Relaxed structures: P4/mmm TiAl(101) on Fm-3m Tl2PtCl6(110)

10 cells of TiAl(101) on 2 of Tl2PtCl6(110), with [10-1] along [001]; the film is strained by −1.8% and −2.3% in the plane and +0.9% along its normal. The learned potential PET-MAD placed the film on the substrate, for up to three pairs of terminations. DFT then relaxed up to 6 Å on each side of the interface, with the rest of the substrate held and the rest of the film rigid, and the same atoms of each slab alone.

The interface (50 Al, 72 Cl, 12 Pt, 50 Ti and 24 Tl atoms), relaxed in r2SCAN+rVV10:
208
Lattice="0 9.6976 0 -13.7145 0 0 0 0 46.08" pbc="T T F"
Cl -11.949 4.833 6.941
Cl -8.633 4.837 6.936
Cl -5.092 4.833 6.941
Cl -1.776 4.837 6.936
Tl -13.707 2.535 8.643
Cl -10.285 2.512 8.595
Tl -6.85 2.535 8.643
Cl -3.428 2.512 8.595
Pt -10.288 4.846 8.565
Pt -3.431 4.846 8.565
Cl -10.293 7.182 8.574
Tl -6.856 7.185 8.621
Cl -3.435 7.182 8.574
Tl 0.001 7.185 8.621
Cl -11.93 4.849 10.24
Cl -5.073 4.849 10.24
Cl -8.645 4.851 10.238
Cl -1.788 4.851 10.238
Cl -12.061 0.001 10.415
Cl -5.204 0.001 10.415
Cl -8.514 9.696 10.419
Cl -1.657 9.696 10.419
Tl -10.281 7.269 12.049
Tl -3.424 7.269 12.049
Pt -6.857 0 12.064
Pt 0 0 12.064
Cl -6.859 2.333 12.063
Cl -0.002 2.333 12.063
Tl -10.288 2.435 12.054
Tl -3.43 2.435 12.054
Cl -6.856 7.366 12.065
Cl 0.001 7.366 12.065
Cl -12.069 0 13.716
Cl -8.503 0 13.716
Cl -5.212 0 13.716
Cl -1.646 0 13.716
Cl -11.931 4.849 13.853
Cl -8.64 4.849 13.853
Cl -5.074 4.849 13.853
Cl -1.783 4.849 13.853
Tl -6.857 2.424 15.498
Tl 0 2.424 15.498
Cl -10.286 2.521 15.498
Cl -3.429 2.521 15.498
Pt -10.286 4.849 15.498
Pt -3.429 4.849 15.498
Cl -10.286 7.176 15.498
Cl -3.429 7.176 15.498
Tl -6.857 7.273 15.498
Tl 0 7.273 15.498
Cl -11.931 4.849 17.144
Cl -8.64 4.849 17.144
Cl -5.074 4.849 17.144
Cl -1.783 4.849 17.144
Cl -12.069 0 17.282
Cl -8.503 0 17.282
Cl -5.212 0 17.282
Cl -1.646 0 17.282
Pt -6.857 0 18.927
Pt 0 0 18.927
Cl -6.857 2.327 18.927
Cl 0 2.327 18.927
Tl -10.286 2.424 18.927
Tl -3.429 2.424 18.927
Tl -10.286 7.273 18.927
Tl -3.429 7.273 18.927
Cl -6.857 7.37 18.927
Cl 0 7.37 18.927
Cl -12.069 0 20.573
Cl -8.503 0 20.573
Cl -5.212 0 20.573
Cl -1.646 0 20.573
Cl -11.931 4.849 20.71
Cl -8.64 4.849 20.71
Cl -5.074 4.849 20.71
Cl -1.783 4.849 20.71
Tl -6.884 2.424 22.142
Tl -0.029 2.479 22.134
Tl -13.667 7.246 22.127
Tl -6.85 7.274 22.155
Cl -3.385 7.227 22.329
Cl -10.329 2.47 22.373
Cl -3.485 2.535 22.421
Pt -10.283 4.81 22.406
Pt -3.437 4.879 22.402
Cl -10.246 7.149 22.422
Cl -8.534 0.074 24.086
Cl -8.598 4.724 24.117
Cl -11.962 4.814 24.093
Cl -1.771 4.84 24.107
Cl -5.122 4.965 24.094
Cl -5.256 9.653 24.138
Cl -1.576 0.415 24.269
Cl -12.087 9.388 24.406
Tl -3.099 7.524 25.308
Tl -10.404 2.226 25.43
Tl -3.813 2.418 25.456
Tl -10.138 7.139 25.487
Pt -6.923 9.6 25.734
Pt -0.085 9.56 25.945
Cl -5.265 9.208 27.332
Cl -8.691 9.562 27.263
Cl -1.736 0.384 27.559
Cl -12.298 4.694 27.586
Cl -4.403 5.613 27.745
Cl -12.397 8.779 27.696
Cl -1.656 3.789 27.837
Cl -7.236 3.904 27.834
Ti -0.184 4.809 29.571
Ti -11.217 4.797 29.684
Ti -8.479 4.808 29.733
Ti -5.718 4.817 29.677
Ti -3.003 4.794 29.666
Ti -8.468 9.641 29.665
Ti -5.716 9.615 29.664
Ti -2.933 9.6 29.704
Ti -11.217 9.655 29.748
Ti -0.259 9.665 29.656
Al -12.57 2.287 29.831
Al -7.079 2.29 29.762
Al -4.349 2.32 29.811
Al -9.865 2.35 29.761
Al -9.852 7.181 29.754
Al -7.128 7.181 29.824
Al -4.324 7.233 29.835
Al -1.577 7.165 29.801
Al -1.621 2.35 29.854
Al -12.59 7.167 29.904
Al -9.835 0.813 32.035
Al -4.355 0.803 32.028
Ti -0.242 3.233 32.049
Al -4.348 5.645 32.02
Al -9.843 5.653 32.039
Al -7.104 5.652 32.044
Al -1.591 5.655 32.006
Al -12.587 0.804 32.054
Al -7.088 0.791 32.052
Al -1.61 0.802 32.051
Ti -11.213 3.209 32.086
Ti -8.461 3.22 32.052
Ti -5.732 3.223 32.065
Ti -2.983 3.239 32.083
Al -12.591 5.641 32.056
Ti -11.213 8.079 32.095
Ti -8.479 8.064 32.096
Ti -5.726 8.053 32.079
Ti -2.965 8.074 32.098
Ti -0.234 8.098 32.103
Ti -11.21 1.658 34.389
Ti -8.467 1.658 34.389
Ti -5.724 1.658 34.389
Ti -2.981 1.658 34.389
Ti -0.238 1.658 34.389
Al -12.582 4.082 34.389
Al -9.839 4.082 34.389
Al -7.096 4.082 34.389
Al -4.353 4.082 34.389
Al -1.61 4.082 34.389
Ti -11.21 6.506 34.389
Ti -8.467 6.506 34.389
Ti -5.724 6.506 34.389
Ti -2.981 6.506 34.389
Ti -0.238 6.506 34.389
Al -12.582 8.931 34.389
Al -9.839 8.931 34.389
Al -7.096 8.931 34.389
Al -4.353 8.931 34.389
Al -1.61 8.931 34.389
Ti -11.211 0.084 36.694
Ti -8.468 0.084 36.694
Ti -5.725 0.084 36.694
Ti -2.982 0.084 36.694
Ti -0.239 0.084 36.694
Al -12.581 2.508 36.717
Al -9.838 2.508 36.717
Al -7.095 2.508 36.717
Al -4.352 2.508 36.717
Al -1.609 2.508 36.717
Ti -11.211 4.932 36.694
Ti -8.468 4.932 36.694
Ti -5.725 4.932 36.694
Ti -2.982 4.932 36.694
Ti -0.239 4.932 36.694
Al -12.581 7.356 36.717
Al -9.838 7.356 36.717
Al -7.095 7.356 36.717
Al -4.352 7.356 36.717
Al -1.609 7.356 36.717
Ti -11.211 3.358 38.997
Ti -8.468 3.358 38.997
Ti -5.725 3.358 38.997
Ti -2.982 3.358 38.997
Ti -0.239 3.358 38.997
Ti -11.211 8.207 38.997
Ti -8.468 8.207 38.997
Ti -5.725 8.207 38.997
Ti -2.982 8.207 38.997
Ti -0.239 8.207 38.997
Al -12.583 0.945 39.128
Al -9.84 0.945 39.128
Al -7.097 0.945 39.128
Al -4.354 0.945 39.128
Al -1.611 0.945 39.128
Al -12.583 5.794 39.128
Al -9.84 5.794 39.128
Al -7.097 5.794 39.128
Al -4.354 5.794 39.128
Al -1.611 5.794 39.128

The strained slab of P4/mmm TiAl(101) alone (50 Al and 50 Ti atoms), relaxed in r2SCAN+rVV10:
100
Lattice="0 9.6976 0 -13.7145 0 0 0 0 23.04" pbc="T T F"
Al -12.573 2.351 6.793
Al -9.83 2.351 6.793
Al -7.087 2.351 6.793
Al -4.344 2.35 6.793
Al -1.601 2.35 6.793
Al -12.573 7.199 6.793
Al -9.83 7.199 6.793
Al -7.087 7.199 6.793
Al -4.344 7.199 6.793
Al -1.601 7.199 6.793
Ti -11.201 4.788 6.932
Ti -8.459 4.788 6.933
Ti -5.715 4.788 6.932
Ti -2.973 4.788 6.932
Ti -0.23 4.788 6.933
Ti -11.201 9.637 6.932
Ti -8.459 9.637 6.932
Ti -5.716 9.637 6.932
Ti -2.973 9.637 6.933
Ti -0.23 9.637 6.932
Al -12.573 0.795 9.188
Al -9.83 0.795 9.188
Al -7.087 0.795 9.188
Al -4.344 0.795 9.188
Al -1.601 0.795 9.188
Ti -11.201 3.21 9.197
Ti -8.458 3.21 9.198
Ti -5.715 3.21 9.198
Ti -2.972 3.21 9.198
Ti -0.229 3.21 9.198
Al -12.573 5.644 9.188
Al -9.83 5.644 9.188
Al -7.087 5.644 9.188
Al -4.344 5.644 9.188
Al -1.601 5.644 9.188
Ti -11.201 8.059 9.198
Ti -8.458 8.059 9.198
Ti -5.715 8.058 9.197
Ti -2.972 8.058 9.197
Ti -0.229 8.059 9.197
Ti -11.201 1.644 11.519
Ti -8.458 1.644 11.519
Ti -5.715 1.644 11.519
Ti -2.972 1.644 11.519
Ti -0.23 1.644 11.519
Al -12.573 4.068 11.519
Al -9.83 4.068 11.519
Al -7.087 4.068 11.519
Al -4.344 4.068 11.519
Al -1.601 4.068 11.519
Ti -11.201 6.493 11.519
Ti -8.458 6.493 11.519
Ti -5.715 6.493 11.519
Ti -2.972 6.493 11.519
Ti -0.23 6.493 11.519
Al -12.573 8.917 11.519
Al -9.83 8.917 11.519
Al -7.087 8.917 11.519
Al -4.344 8.917 11.519
Al -1.601 8.917 11.519
Ti -11.202 0.07 13.824
Ti -8.459 0.07 13.824
Ti -5.716 0.07 13.824
Ti -2.973 0.07 13.824
Ti -0.23 0.07 13.824
Al -12.572 2.494 13.848
Al -9.829 2.494 13.848
Al -7.086 2.494 13.848
Al -4.343 2.494 13.848
Al -1.6 2.494 13.848
Ti -11.202 4.919 13.824
Ti -8.459 4.919 13.824
Ti -5.716 4.919 13.824
Ti -2.973 4.919 13.824
Ti -0.23 4.919 13.824
Al -12.572 7.343 13.848
Al -9.829 7.343 13.848
Al -7.086 7.343 13.848
Al -4.343 7.343 13.848
Al -1.6 7.343 13.848
Ti -11.202 3.345 16.127
Ti -8.459 3.345 16.127
Ti -5.716 3.345 16.127
Ti -2.974 3.345 16.127
Ti -0.231 3.345 16.127
Ti -11.202 8.193 16.127
Ti -8.459 8.193 16.127
Ti -5.716 8.193 16.127
Ti -2.974 8.193 16.127
Ti -0.231 8.193 16.127
Al -12.574 0.931 16.258
Al -9.831 0.931 16.258
Al -7.088 0.931 16.258
Al -4.345 0.931 16.258
Al -1.602 0.931 16.258
Al -12.574 5.78 16.258
Al -9.831 5.78 16.258
Al -7.088 5.78 16.258
Al -4.345 5.78 16.258
Al -1.602 5.78 16.258
